Relaxed surfaces of Ca2NiCoN2 (P42/mnm)

Miller indices refer to the conventional cell with roughly a = 5.0 Å, c = 7.0 Å. A slab's termination, or an adsorbate's site, needn't be the most stable one. Unless it was free, the lattice is the bulk crystal's, which may come from another functional.

A (001) slab (8 Ca, 4 Co, 8 N and 4 Ni atoms, net moment 1.1 μB), relaxed in PBEsol:
24
Lattice="4.9324 0 0 0 4.9324 0 0 0 29.0951" pbc="T T F"
Ca 2.466 0 7.766
Ni 0 0 9.28
N 1.259 1.236 9.291
Co 2.466 2.466 9.271
N 3.673 3.696 9.291
Ca 0 2.466 10.959
Ca 2.466 0 11.088
Co 0 0 12.791
N 3.72 1.227 12.789
Ni 2.466 2.466 12.794
N 1.212 3.705 12.789
Ca 0 2.466 14.536
Ca 2.466 0 14.559
Ni 0 0 16.301
N 1.254 1.239 16.306
Co 2.466 2.466 16.304
N 3.679 3.693 16.306
Ca 0 2.466 18.007
Ca 2.466 0 18.136
Co 0 0 19.824
N 3.725 1.23 19.804
Ni 2.466 2.466 19.815
N 1.207 3.702 19.804
Ca 0 2.466 21.33

A (001) slab (8 Ca, 4 Co, 8 N and 4 Ni atoms, net moment 0.9 μB), relaxed in PBEsol with the first 12 atoms held:
24
Lattice="4.9324 0 0 0 4.9324 0 0 0 27.3357" pbc="T T F"
Ca 2.466 0 11.029
Ca 0 2.466 11.029
Co 0 0 12.788
N 3.713 1.22 12.788
Ni 2.466 2.466 12.788
N 1.22 3.713 12.788
Ca 2.466 0 14.548
Ca 0 2.466 14.548
Ni 0 0 16.307
N 1.247 1.247 16.307
Co 2.466 2.466 16.307
N 3.686 3.686 16.307
Ca 2.466 0 7.641
Ca 0 2.466 7.641
Ni 0 0 9.196
N 1.243 1.243 9.238
Co 2.466 2.466 9.184
N 3.689 3.689 9.238
Ca 2.466 0 18.127
Ca 0 2.466 18.127
Co 0 0 19.74
N 3.723 1.209 19.767
Ni 2.466 2.466 19.787
N 1.209 3.723 19.767

A (112) slab (20 Ca, 10 Co, 20 N and 10 Ni atoms, net moment 3.1 μB), relaxed in PBEsol:
60
Lattice="6.9754 0 0 0 9.9088 0 0 0 27.3785" pbc="T T F"
N 0 8.84 7.871
Ca 1.658 0.284 8.594
Ca 5.318 0.284 8.594
N 1.721 2.748 8.7
Ni 3.488 2.737 8.725
N 5.255 2.748 8.7
Ca 1.743 5.173 8.741
Ca 5.233 5.173 8.741
Co 0 2.769 8.754
Co 0 7.499 8.813
Ni 3.488 7.899 9.425
N 0 6.242 9.987
N 3.488 6.224 9.98
Co 3.488 9.848 10.866
Ni 0 0.127 11.143
N 1.76 0.095 11.088
N 5.215 0.095 11.088
Ca 1.742 2.585 11.181
Ca 5.233 2.585 11.181
Ni 0 5.012 11.231
Co 3.488 5.017 11.22
Ca 1.675 7.507 11.272
Ca 5.3 7.507 11.272
N 0 3.778 12.485
N 3.488 3.805 12.462
Ca 1.738 0.079 13.636
Ca 5.238 0.079 13.636
Co 0 2.543 13.689
Ni 3.488 2.543 13.689
Ca 1.738 5.007 13.743
Ca 5.238 5.007 13.743
Co 0 7.497 13.689
N 1.728 7.497 13.689
Ni 3.488 7.497 13.689
N 5.248 7.497 13.689
N 0 1.308 14.893
N 3.488 1.281 14.916
Ni 0 0.074 16.147
Ca 1.675 7.487 16.107
Ca 5.3 7.487 16.107
Co 3.488 0.07 16.158
Ca 1.742 2.501 16.198
Ca 5.233 2.501 16.198
Ni 0 4.96 16.235
N 1.76 4.992 16.29
N 5.215 4.992 16.29
Co 3.488 5.147 16.512
N 0 8.753 17.391
N 3.488 8.771 17.399
Ni 3.488 7.096 17.953
Co 0 2.317 18.625
Co 0 7.496 18.566
Ca 1.743 9.822 18.637
Ca 5.233 9.822 18.637
N 1.721 2.338 18.679
Ni 3.488 2.349 18.653
N 5.255 2.338 18.679
Ca 1.658 4.802 18.785
Ca 5.318 4.802 18.785
N 0 6.155 19.507

A (111) slab (32 Ca, 16 Co, 32 N and 16 Ni atoms, net moment 8.5 μB), relaxed in PBEsol with the first 36 atoms held:
96
Lattice="8.5939 0 0 2.9322 12.7503 0 0 0 27.52" pbc="T T F"
Ni 1.466 0.651 12.198
N 5.048 2.241 12.214
N 0.751 2.262 12.198
Co 8.645 3.839 12.198
N 3.648 5.436 12.181
N 7.945 5.415 12.198
Ni 7.229 7.026 12.198
N 2.217 8.617 12.214
N 6.514 8.637 12.198
Co 5.814 10.214 12.198
N 5.114 11.79 12.198
N 9.411 11.811 12.181
Ca 7.204 1.291 12.979
Ca 5.788 4.478 12.979
Ca 4.373 7.666 12.979
Ca 2.957 10.854 12.979
Co 4.348 1.931 13.76
Ni 2.932 5.118 13.76
Co 10.111 8.306 13.76
Ni 8.695 11.493 13.76
Ca 1.491 2.57 14.541
Ca 8.67 5.758 14.541
Ca 7.254 8.945 14.541
Ca 5.839 12.133 14.541
Co 0.051 0.022 15.323
N 3.648 1.62 15.306
N 7.945 1.599 15.323
Ni 7.229 3.21 15.323
N 2.217 4.8 15.339
N 6.514 4.821 15.323
Co 5.814 6.398 15.323
N 5.114 7.974 15.323
N 9.411 7.995 15.306
Ni 4.398 9.585 15.323
N 3.683 11.196 15.323
N 7.98 11.176 15.339
Co 7.364 2.68 7.609
Ni 8.277 0.534 7.662
Ca 5.689 0.644 8.382
Ca 4.437 3.89 8.351
Ca 3.055 7.094 8.406
Ca 10.231 10.215 8.365
N 2.304 2.912 9.019
Ni 1.587 4.526 9.012
N 9.477 6.149 9.001
Co 8.794 7.725 9.045
N 8.065 9.281 9.023
N 6.541 12.471 9.05
Co 2.946 1.318 9.052
N 6.511 2.929 9.056
N 5.062 6.053 9.079
N 3.648 9.242 9.071
Ni 7.326 10.882 9.075
N 10.84 12.408 9.111
Ca 7.274 5.201 9.703
Ca 5.828 8.319 9.703
Ca 4.432 11.447 9.738
Ca 8.742 1.984 9.884
Ni 5.795 2.55 10.639
Co 4.386 5.74 10.645
Co 10.112 12.144 10.637
Ni 2.943 8.941 10.669
Ca 4.315 0.014 11.418
Ca 2.93 3.21 11.409
Ca 1.501 6.384 11.401
Ca 8.674 9.574 11.406
Ca 5.783 0.664 16.118
Ca 4.35 3.841 16.115
Ca 2.962 7.035 16.105
Ca 10.132 10.223 16.112
Ni 2.907 1.301 16.848
Co 1.489 4.491 16.877
Ni 8.694 7.645 16.885
Co 7.272 10.846 16.882
Ca 7.131 5.07 17.632
Ca 8.616 1.854 17.812
Ca 5.769 8.344 17.783
Ca 4.377 11.495 17.816
N 2.205 0.981 18.444
N 9.399 4.123 18.404
Co 2.877 8.921 18.444
N 6.587 10.559 18.447
N 6.379 0.951 18.514
Co 5.693 2.533 18.5
N 4.993 4.105 18.503
Ni 4.342 5.745 18.486
N 3.644 7.38 18.479
N 7.936 7.366 18.469
N 10.755 10.482 18.498
Ni 10.004 12.079 18.476
Ca 2.847 3.123 19.149
Ca 1.574 6.428 19.138
Ca 7.143 12.746 19.114
Ca 8.601 9.552 19.175
Ni 8.511 4.443 19.859
Co 7.524 6.558 19.906

A (101) slab (12 Ca, 6 Co, 12 N and 6 Ni atoms, net moment 2.8 μB), relaxed in PBEsol:
36
Lattice="4.9324 0 0 0 8.5939 0 0 0 27.1373" pbc="T T F"
Ni 2.732 1.159 8.054
N 1.07 0.869 8.421
Ca 0.117 3.125 8.446
Ca 2.236 7.186 8.457
N 1.331 5.102 8.708
Co 4.68 0.206 9.25
Co 2.579 4.325 9.539
N 3.633 7.99 10.378
N 3.79 3.632 10.544
Ca 4.924 5.838 10.504
Ca 2.436 1.548 10.62
Ni 2.483 7.264 11.494
Ni 0.038 2.948 11.61
Ca 4.906 0.082 12.534
Ca 2.469 4.398 12.535
N 1.242 6.556 12.526
N 1.259 2.216 12.636
Co 0.01 5.841 13.513
Co 2.476 1.49 13.625
N 3.725 5.115 14.501
N 3.708 0.774 14.612
Ca 0.002 2.933 14.602
Ca 2.44 7.248 14.603
Ni 2.505 4.383 15.527
Ni 0.017 0.067 15.644
Ca 4.902 5.783 16.517
Ca 2.458 1.492 16.634
N 1.324 3.699 16.593
N 1.167 7.935 16.759
Co 0.113 3.006 17.598
Co 2.214 7.124 17.888
N 3.797 2.228 18.429
Ca 4.703 0.144 18.68
Ca 2.583 4.205 18.691
N 3.536 6.461 18.717
Ni 0.266 6.171 19.083
